Relaxed point defects in V12Al3C8 (P63/mcm)

Each is one defect in a periodic cell, named by the atoms that it adds and removes. Nearby atoms may have rearranged, and its site needn't be the most stable one. Unless it was free, the lattice is the bulk crystal's, which may come from another functional.

As in place of one C atom (Al18AsC47V72), relaxed in r2SCAN:
138
Lattice="-7.552 -4.3601 0 7.552 -4.3601 0 0 0 22.5972" pbc="T T T"
C -2.517 -7.265 0.016
C -5.034 -5.811 0.013
C 0.002 -5.813 0.014
C -5.034 -2.907 0.013
C 0.002 -2.905 0.014
C -2.517 -1.453 0.016
V -0.892 -7.172 1.242
V -3.41 -5.906 1.241
V 1.625 -5.907 1.241
V -5.765 -4.359 1.24
V -0.73 -4.359 1.242
V 4.304 -4.359 1.243
V -3.41 -2.812 1.241
V 1.625 -2.812 1.241
V -0.892 -1.546 1.242
C 0.839 -7.266 2.413
C -1.678 -5.812 2.413
C 3.357 -5.812 2.413
C -4.195 -4.359 2.413
C 0.841 -4.359 2.413
C 5.875 -4.359 2.414
C -1.678 -2.907 2.413
C 3.357 -2.906 2.413
C 0.839 -1.452 2.413
V -7.551 -4.359 3.45
V 2.518 -4.359 3.45
V -2.517 -7.266 3.532
V -5.034 -5.813 3.532
V 0.001 -5.813 3.533
V -2.517 -4.359 3.45
V -5.034 -2.906 3.532
V 0.001 -2.906 3.533
V -2.517 -1.453 3.532
Al -0.826 -7.29 5.638
Al -3.343 -5.791 5.638
Al 1.692 -5.791 5.638
Al -5.898 -4.359 5.639
Al -0.864 -4.359 5.639
Al 4.171 -4.359 5.638
Al -3.343 -2.927 5.638
Al 1.692 -2.927 5.638
Al -0.826 -1.429 5.638
V -5.032 -5.813 7.746
V 0 -5.816 7.741
V 5.034 -5.81 7.745
V -5.032 -2.905 7.746
V 0 -2.903 7.741
V 5.034 -2.908 7.745
V -7.55 -4.359 7.83
V -2.518 -4.359 7.825
V 2.518 -4.359 7.826
C 0.842 -7.265 8.865
C -1.681 -5.815 8.858
C 3.358 -5.809 8.865
C -4.195 -4.359 8.862
C 0.837 -4.359 8.855
C 5.877 -4.359 8.869
C -1.681 -2.903 8.858
C 3.358 -2.909 8.865
C 0.842 -1.453 8.865
V -0.894 -7.169 10.036
V -3.404 -5.906 10.043
V 1.635 -5.897 10.028
V -5.758 -4.359 10.037
V -0.737 -4.359 10.026
V 4.307 -4.359 10.043
V -3.404 -2.813 10.043
V 1.635 -2.822 10.028
V -0.894 -1.549 10.035
C -0.019 -5.776 11.248
C -0.019 -2.942 11.248
C 2.523 -7.247 11.263
C 5.039 -5.806 11.276
C 5.039 -2.912 11.276
C 2.523 -1.471 11.263
V 0.869 -7.041 12.435
V -4.106 -4.359 12.366
V 0.868 -1.677 12.434
V -1.636 -5.901 12.515
V 3.419 -5.897 12.514
V 0.731 -4.359 12.525
V 5.755 -4.359 12.515
V -1.636 -2.817 12.515
V 3.419 -2.821 12.514
C -0.848 -7.249 13.692
C -3.334 -5.821 13.696
C 1.683 -5.781 13.701
C -0.839 -4.359 13.7
C 4.199 -4.359 13.7
C -3.334 -2.897 13.696
C 1.683 -2.936 13.702
C -0.848 -1.469 13.692
As -5.865 -4.359 13.786
V -2.504 -4.359 14.745
V -0.006 -5.801 14.825
V 5.032 -5.806 14.832
V 2.53 -4.359 14.763
V -0.006 -2.917 14.825
V 5.032 -2.912 14.832
V 7.311 -4.359 14.882
V 2.628 -7.071 14.95
V 2.627 -1.647 14.95
Al 0.807 -7.262 16.977
Al -1.695 -5.798 16.965
Al 3.379 -5.747 17.019
Al -4.148 -4.359 16.973
Al 0.874 -4.359 16.966
Al 5.847 -4.359 17.02
Al 3.379 -2.971 17.018
Al -1.695 -2.92 16.965
Al 0.807 -1.456 16.977
V -2.513 -7.264 19.106
V 2.519 -7.264 19.082
V -0.002 -5.81 19.093
V -0.002 -2.909 19.093
V -2.513 -1.454 19.106
V 2.518 -1.454 19.082
V -2.515 -4.359 19.172
V 2.517 -4.359 19.183
V 7.55 -4.359 19.171
C -0.835 -7.266 20.215
C -3.357 -5.809 20.211
C 1.678 -5.814 20.21
C -5.873 -4.359 20.203
C -0.84 -4.359 20.214
C 4.195 -4.359 20.219
C -3.357 -2.909 20.211
C 1.678 -2.904 20.21
C -0.835 -1.452 20.215
V 0.894 -7.173 21.381
V -1.623 -5.905 21.386
V 3.41 -5.908 21.386
V -4.305 -4.359 21.379
V 0.732 -4.359 21.384
V 5.768 -4.359 21.389
V -1.623 -2.814 21.386
V 3.41 -2.81 21.386
V 0.894 -1.545 21.381
